Relaxed surfaces of La2GaN3 (C2/c)

Miller indices refer to the conventional cell with roughly a = 5.7 Å, b = 11.0 Å, c = 12.2 Å, beta = 93.0°. A slab's termination, or an adsorbate's site, needn't be the most stable one. Unless it was free, the lattice is the bulk crystal's, which may come from another functional.

A (100) slab (16 Ga, 32 La and 48 N atoms), relaxed in r2SCAN+rVV10 with the first 44 atoms held:
96
Lattice="10.9048 0 0 0 11.9721 0 0 0 26.9744" pbc="T T F"
N 7.386 4.014 11.646
N 3.519 10 11.646
N 1.096 5.895 11.894
N 9.809 11.881 11.894
Ga 5.469 3.604 11.96
La 2.256 3.737 12.005
La 9.757 4.651 12.014
Ga 5.436 9.59 11.96
La 8.649 9.723 12.005
La 1.148 10.637 12.014
La 4.305 0.451 12.126
La 7.709 1.365 12.136
La 6.6 6.437 12.126
La 3.196 7.351 12.136
Ga 0.017 1.498 12.181
N 4.356 5.193 12.247
Ga 10.888 7.484 12.181
N 6.549 11.179 12.247
N 1.934 1.088 12.495
N 8.971 7.074 12.495
N 5.525 2.463 13.487
N 9.823 2.463 13.487
N 1.082 8.449 13.487
N 5.38 8.449 13.487
N 1.934 3.837 14.48
N 8.971 9.823 14.48
N 6.549 5.718 14.727
N 4.356 11.704 14.727
Ga 0.017 3.427 14.793
La 7.709 3.56 14.838
La 4.305 4.475 14.848
Ga 10.888 9.413 14.793
La 3.196 9.546 14.838
La 6.6 10.461 14.848
La 9.757 0.274 14.96
La 2.256 1.188 14.97
Ga 5.469 1.321 15.015
La 1.148 6.26 14.96
La 8.649 7.174 14.97
Ga 5.436 7.307 15.015
N 9.809 5.016 15.081
N 1.096 11.003 15.081
N 7.386 0.911 15.328
N 3.519 6.897 15.328
N 1.274 8.755 8.094
N 5.756 3.274 8.181
N 2.02 4.012 8.92
La 3.11 9.903 9.04
N 8.991 10.217 9
N 4.453 0.099 9.074
La 7.733 3.877 9.143
La 4.304 4.703 9.107
La 1.261 6.786 9.134
Ga 0.023 9.761 9.068
Ga 5.516 1.74 9.239
Ga 0.229 3.974 9.317
N 9.9 5.409 9.311
La 6.695 10.94 9.291
La 9.821 0.495 9.424
La 2.441 1.505 9.353
N 6.67 6.083 9.384
La 8.712 7.529 9.383
Ga 5.488 7.513 9.528
N 3.646 7.386 9.614
N 1.121 11.41 9.573
N 7.417 1.184 9.744
N 10.737 2.621 10.573
N 6.524 8.734 10.55
N 4.306 2.589 10.709
N 10.717 8.631 10.685
N 0.188 2.28 16.29
N 6.598 8.322 16.265
N 4.381 2.177 16.424
N 0.168 8.29 16.401
N 3.488 9.727 17.23
Ga 5.417 3.399 17.446
N 7.259 3.526 17.361
N 9.783 11.473 17.402
La 2.193 3.382 17.591
N 4.234 4.828 17.591
La 8.464 9.406 17.622
La 1.084 10.416 17.55
N 1.005 5.502 17.663
Ga 10.676 6.937 17.658
Ga 5.389 9.171 17.735
La 4.21 11.943 17.684
La 9.644 4.126 17.84
La 3.172 7.034 17.832
La 7.795 1.008 17.934
Ga 10.882 1.151 17.906
La 6.601 6.208 17.867
N 6.452 10.813 17.9
N 1.914 0.694 17.975
N 8.885 6.899 18.054
N 5.149 7.637 18.793
N 9.631 2.157 18.88

A (001) slab (4 Ga, 8 La and 12 N atoms), relaxed in r2SCAN+rVV10:
24
Lattice="5.6782 0 0 2.8391 5.4524 0 0 0 26.9109" pbc="T T F"
N 7.596 4.123 8.016
La 4.167 4.09 8.36
N 3.909 1.948 9.173
Ga 4.32 0.021 9.307
La 1.453 2.323 9.446
N 0.27 0.003 10.385
N 5.922 4.367 10.472
Ga 4.658 5.451 11.483
La 4.574 2.242 11.659
N 2.108 1.946 11.91
La 7.492 4.323 12.563
N 4.438 4.365 13.106
N 4.825 1.087 13.805
La 1.771 1.13 14.348
N 7.154 3.507 15.001
La 4.689 3.21 15.252
Ga 4.605 0.002 15.428
N 3.341 1.086 16.439
N 3.315 5.449 16.526
La 2.132 3.129 17.465
Ga 4.943 5.431 17.604
N 5.354 3.505 17.738
La 5.096 1.363 18.551
N 1.666 1.329 18.895
